Relaxed crystal structures

Y3AlC3 (Pmma), relaxed in r2SCAN+D3:
{"group": "Pmma", "cell": {"a": 7.017, "b": 3.561, "c": 9.941}, "sites": [["Y", "2e", 0.25, 0, 0.0427], ["Y", "4j", 0.0088, 0.5, 0.3016], ["Al", "2e", 0.25, 0, 0.4936], ["C", "2e", 0.25, 0, 0.2917], ["C", "4j", 0.0089, 0.5, 0.9342]]}

YAl3C3 (P63/mmc), relaxed in r2SCAN+D3:
{"group": "P6_3/mmc", "cell": {"a": 3.409, "c": 17.205}, "sites": [["Y", "2a", 0, 0, 0], ["Al", "4f", "1/3", "2/3", 0.1342], ["Al", "2d", "1/3", "2/3", 0.75], ["C", "4f", "1/3", "2/3", 0.5935], ["C", "2c", "1/3", "2/3", 0.25]]}

LuAl3C3 (P63/mmc), relaxed in r2SCAN+D3:
{"group": "P6_3/mmc", "cell": {"a": 3.376, "c": 16.968}, "sites": [["Lu", "2a", 0, 0, 0], ["Al", "4f", "1/3", "2/3", 0.1323], ["Al", "2d", "1/3", "2/3", 0.75], ["C", "4f", "1/3", "2/3", 0.5906], ["C", "2c", "1/3", "2/3", 0.25]]}

LaAl3C3 (P63/mmc), relaxed in r2SCAN+D3:
{"group": "P6_3/mmc", "cell": {"a": 3.469, "c": 17.888}, "sites": [["La", "2a", 0, 0, 0], ["Al", "4f", "1/3", "2/3", 0.139], ["Al", "2d", "1/3", "2/3", 0.75], ["C", "4f", "1/3", "2/3", 0.601], ["C", "2c", "1/3", "2/3", 0.25]]}

Lu2Al2C3 (R-3m), relaxed in r2SCAN+D3:
{"group": "R-3m", "cell": {"a": 3.442, "c": 26.425}, "sites": [["Lu", "6c", 0, 0, 0.3829], ["Al", "6c", 0, 0, 0.1347], ["C", "6c", 0, 0, 0.2159], ["C", "3a", 0, 0, 0]]}

Y2Al2C3 (R-3m), relaxed in r2SCAN+D3:
{"group": "R-3m", "cell": {"a": 3.503, "c": 27.242}, "sites": [["Y", "6c", 0, 0, 0.3838], ["Al", "6c", 0, 0, 0.136], ["C", "6c", 0, 0, 0.2141], ["C", "3a", 0, 0, 0]]}

SrAl2Si4 (Cmc21), no spin, relaxed in r2SCAN+D3:
{"group": "Cmc2_1", "cell": {"a": 4.08, "b": 11.12, "c": 13.01}, "sites": [["Sr", "4a", 0, 0.2943, 0.25], ["Al", "4a", 0, 0.241, 0.5438], ["Si", "4a", 0, 0.2403, 0.9432], ["Al", "4a", 0, 0.5671, 0.3476], ["Si", "4a", 0, 0.5725, 0.1559], ["Si", "4a", 0, 0.0204, 0.5911], ["Si", "4a", 0, 0.0309, 0.9127]]}

BaAl2Si4 (Cmc21), relaxed in r2SCAN+D3:
{"group": "Cmc2_1", "cell": {"a": 4.146, "b": 11.168, "c": 13.159}, "sites": [["Ba", "4a", 0, 0.2896, 0.25], ["Al", "4a", 0, 0.2406, 0.5453], ["Si", "4a", 0, 0.2429, 0.9486], ["Al", "4a", 0, 0.5646, 0.3516], ["Si", "4a", 0, 0.5719, 0.1579], ["Si", "4a", 0, 0.0193, 0.5922], ["Si", "4a", 0, 0.033, 0.916]]}

NaAlSi5 (Cmc21), relaxed in r2SCAN+D3:
{"group": "Cmc2_1", "cell": {"a": 3.925, "b": 10.831, "c": 13.094}, "sites": [["Na", "4a", 0, 0.2946, 0.25], ["Si", "4a", 0, 0.2378, 0.5471], ["Si", "4a", 0, 0.2463, 0.9443], ["Al", "4a", 0, 0.565, 0.3371], ["Si", "4a", 0, 0.5748, 0.1474], ["Si", "4a", 0, 0.0205, 0.5781], ["Si", "4a", 0, 0.037, 0.904]]}

Y3Al5C6 (P3m1), relaxed in r2SCAN+D3:
{"group": "P3m1", "cell": {"a": 3.459, "c": 17.746}, "sites": [["C", "1a", 0, 0, 0], ["Y", "1b", "1/3", "2/3", 0.0753], ["C", "1c", "2/3", "1/3", 0.1854], ["Al", "1a", 0, 0, 0.2083], ["Al", "1c", "2/3", "1/3", 0.3034], ["C", "1a", 0, 0, 0.3321], ["Y", "1b", "1/3", "2/3", 0.4349], ["C", "1c", "2/3", "1/3", 0.5134], ["Al", "1a", 0, 0, 0.563], ["C", "1a", 0, 0, 0.6732], ["Al", "1b", "1/3", "2/3", 0.6906], ["Al", "1a", 0, 0, 0.7884], ["C", "1b", "1/3", "2/3", 0.817], ["Y", "1c", "2/3", "1/3", 0.9192]]}

Lu3Al5C6 (P3m1), relaxed in r2SCAN+D3:
{"group": "P3m1", "cell": {"a": 3.412, "c": 17.342}, "sites": [["C", "1a", 0, 0, 0], ["Lu", "1b", "1/3", "2/3", 0.0729], ["C", "1c", "2/3", "1/3", 0.181], ["Al", "1a", 0, 0, 0.2038], ["Al", "1c", "2/3", "1/3", 0.3022], ["C", "1a", 0, 0, 0.3319], ["Lu", "1b", "1/3", "2/3", 0.4325], ["C", "1c", "2/3", "1/3", 0.5093], ["Al", "1a", 0, 0, 0.5604], ["C", "1a", 0, 0, 0.6734], ["Al", "1b", "1/3", "2/3", 0.6909], ["Al", "1a", 0, 0, 0.7918], ["C", "1b", "1/3", "2/3", 0.8215], ["Lu", "1c", "2/3", "1/3", 0.9212]]}
